Relaxed surfaces of In5S7 (C2/m)

Miller indices refer to the conventional cell with roughly a = 12.9 Å, b = 3.8 Å, c = 11.6 Å, beta = 96.4°. A slab's termination, or an adsorbate's site, needn't be the most stable one. Unless it was free, the lattice is the bulk crystal's, which may come from another functional.

A (20-3) slab (40 In and 56 S atoms), relaxed in r2SCAN with the first 34 atoms held:
96
Lattice="7.5811 0 0 1.8953 20.9303 0 0 0 28.1727" pbc="T T F"
S 1.895 9.957 11.618
S 5.686 9.957 11.618
S 1.895 5.904 12.014
S 5.686 5.904 12.014
S 3.791 2.451 12.357
S 7.581 2.451 12.357
S 3.791 19.929 12.7
S 7.581 19.929 12.7
S 3.791 15.876 13.096
S 7.581 15.876 13.096
In 1.895 14.205 13.57
In 5.686 14.205 13.57
S 3.791 12.227 13.752
S 7.581 12.227 13.752
In 1.895 1.419 13.866
In 5.686 1.419 13.866
In 1.895 10.245 14.086
In 5.686 10.245 14.086
In 1.895 19.071 14.307
In 5.686 19.071 14.307
S 3.791 8.263 14.421
S 7.581 8.263 14.421
In 1.895 6.285 14.603
In 5.686 6.285 14.603
S 3.791 4.614 15.076
S 7.581 4.614 15.076
S 3.791 0.561 15.472
S 7.581 0.561 15.472
S 3.791 18.039 15.815
S 7.581 18.039 15.815
S 1.895 14.586 16.159
S 5.686 14.586 16.159
S 1.895 10.533 16.554
S 5.686 10.533 16.554
In 0.431 0.148 6.745
S 8.021 18.888 7.489
S 4.174 18.923 7.552
In 2.196 17.208 8.023
In 5.988 17.238 7.993
S 7.731 15.417 8.15
S 3.972 15.427 8.154
S 3.766 11.041 8.605
S 7.568 11.044 8.605
S 1.857 7.16 8.742
S 5.646 7.187 8.682
In 1.875 9.529 9.084
In 5.669 9.547 9.079
S 3.686 4.008 9.155
S 7.479 3.966 9.17
S 4.606 0.487 9.409
S 0.679 0.451 9.531
In 4.532 19.963 10.041
In 8.269 19.816 10.064
In 3.814 6.233 10.304
In 7.513 6.226 10.285
In 5.56 2.8 10.449
S 5.835 17.674 10.517
In 7.808 15.738 10.624
In 4.044 15.777 10.628
S 2.021 17.6 10.558
In 1.822 3.314 10.746
S 1.888 13.593 10.913
S 5.678 13.601 10.911
In 3.804 11.786 11.165
In 7.596 11.787 11.166
In 3.777 8.704 17.008
In 7.566 8.703 17.007
S 1.903 6.889 17.262
S 5.693 6.897 17.26
In 5.759 17.176 17.426
In 3.537 4.712 17.544
In 7.355 4.752 17.548
S 5.56 2.889 17.615
S 1.746 2.815 17.656
In 2.021 17.689 17.724
In 3.768 14.257 17.869
In 7.65 14.264 17.888
In 3.049 0.526 18.131
In 6.893 0.673 18.109
S 6.902 20.038 18.641
S 2.975 20.003 18.764
S 3.895 16.482 19.018
S 7.683 16.524 19.003
In 1.912 10.943 19.093
In 5.706 10.961 19.089
S 5.724 13.33 19.431
S 1.935 13.303 19.491
S 3.815 9.449 19.567
S 7.594 9.445 19.568
S 3.609 5.063 20.019
S 7.431 5.073 20.023
In 1.594 3.252 20.18
In 5.385 3.282 20.15
S 3.407 1.567 20.621
S 7.141 1.602 20.683
In 7.15 20.341 21.427

A (20-3) slab (20 In and 28 S atoms), relaxed in r2SCAN with the first 22 atoms held:
48
Lattice="3.7906 0 0 1.8953 20.9303 0 0 0 29.2243" pbc="T T F"
S 3.791 12.227 11.68
In 1.895 1.419 11.794
In 1.895 10.245 12.014
In 1.895 19.071 12.235
S 3.791 8.263 12.349
In 1.895 6.285 12.53
S 3.791 4.614 13.004
S 3.791 0.561 13.4
S 3.791 18.039 13.743
S 1.895 14.586 14.086
S 1.895 10.533 14.482
In 3.791 8.862 14.956
S 1.895 6.884 15.138
In 1.895 17.007 15.252
In 3.791 4.902 15.472
In 3.791 13.728 15.693
S 1.895 2.92 15.807
In 3.791 0.942 15.989
S 3.791 20.202 16.462
S 3.791 16.149 16.858
S 1.895 12.696 17.201
S 3.791 9.243 17.545
S 0.869 4.278 7.277
In 4.378 7.11 8.143
In 3.793 15.526 8.088
S 1.899 13.344 8.58
In 2.76 4.038 8.805
In 3.789 11.692 9.209
S 1.883 9.947 9.481
S 2.348 6.2 10.013
S 3.631 2.231 10.29
S 3.8 15.757 10.83
S 3.769 19.857 10.75
In 1.904 14.261 11.463
S 3.791 5.126 18
In 1.896 3.398 18.28
S 3.793 1.627 18.621
In 1.894 10.731 18.65
In 3.791 20.175 18.995
S 1.896 18.515 19.314
In 3.79 8.209 20.059
S 3.789 10.725 20.408
S 1.892 14.654 20.619
S 1.895 6.92 20.711
In 3.787 15.926 21.267
S 1.897 0.082 21.393
In 1.896 19.285 21.743
S 3.789 17.805 22.796

A (101) slab (15 In and 21 S atoms), relaxed in r2SCAN with the first 12 atoms held:
36
Lattice="3.7906 0 0 0 18.2325 0 0 0 25.8264" pbc="T T F"
S 1.895 17.287 11.14
S 0 2.249 11.857
S 1.895 5.563 12.109
In 0 7.358 12.413
In 1.895 15.004 12.535
In 0 0 12.913
S 1.895 9.116 12.913
In 1.895 3.229 13.292
In 0 10.874 13.413
S 1.895 12.67 13.718
S 0 15.983 13.969
S 1.895 0.946 14.686
S 0 11.617 7.334
S 1.895 15.265 7.792
S 0 0.34 8.25
In 1.895 12.904 8.462
S 0 4.179 8.737
In 0 16.235 9.238
In 0 10.058 9.336
In 1.895 5.55 9.533
In 1.895 1.475 9.562
S 0 7.616 9.678
S 1.895 11.267 10.418
S 0 14.251 10.846
S 0 3.982 14.98
S 1.895 6.965 15.408
S 0 10.616 16.149
In 1.895 12.682 16.293
In 1.895 16.757 16.264
In 0 8.174 16.491
In 0 1.998 16.588
S 0 14.054 17.089
In 1.895 5.328 17.365
S 0 17.892 17.576
S 1.895 2.967 18.034
S 0 6.615 18.493

A (203) slab (20 In and 28 S atoms), relaxed in r2SCAN with the first 15 atoms held:
48
Lattice="3.7906 0 0 -1.8953 23.5439 0 0 0 26.885" pbc="T T F"
In 1.895 3.246 11.661
In 0 0 11.833
In 0 20.298 12.004
S 0 10.92 13.176
In 1.895 12.741 13.173
S 0 4.341 13.319
S 1.895 21.505 13.253
S 1.895 1.231 13.421
S 0 14.558 13.37
S 1.895 7.611 13.487
In 1.895 16.375 13.566
S 0 18.197 13.563
In 0 8.819 14.736
In 1.895 5.572 14.907
In 0 2.326 15.078
S 1.895 16.173 7.385
S 0 19.886 7.408
In 0 17.573 8.336
In 1.895 20.83 8.902
In 1.895 14.879 9.607
S 1.895 8.995 10.103
S 0 22.295 10.086
S 1.895 5.344 10.235
S 0 2.031 10.409
S 1.895 12.54 10.38
S 0 16.217 10.495
In 0 10.552 10.622
S 1.895 19.056 10.607
In 0 6.833 11.132
S 0 12.795 16.2
In 0 18.454 16.185
S 1.895 9.792 16.286
S 1.895 16.493 16.31
S 1.895 3.503 16.36
S 0 6.634 16.398
S 0 0.252 16.684
S 1.895 20.159 16.797
In 1.895 14.148 17.087
In 0 22.035 17.162
In 1.895 8.084 18.158
In 0 11.502 18.406
In 0 4.425 18.799
In 0 0.719 19.296
S 1.895 12.954 19.315
S 0 9.282 19.43
S 1.895 6.01 19.54
S 0 22.529 19.64
S 1.895 2.506 19.666

A (001) slab (5 In and 7 S atoms), relaxed in r2SCAN with the first 4 atoms held:
12
Lattice="3.7906 0 0 -1.8953 6.3643 0 0 0 23.843" pbc="T T F"
S 1.895 3.846 10.346
S 0 1.099 12.216
In 1.895 2.76 12.726
S 0 4.519 13.648
S 0 3.831 7.102
In 1.895 2.448 8.108
S 0 0.616 8.566
In 0 5.271 9.202
In 1.895 6.355 14.539
S 1.895 1.702 15.379
In 0 3.567 16.029
S 1.895 5.025 16.837
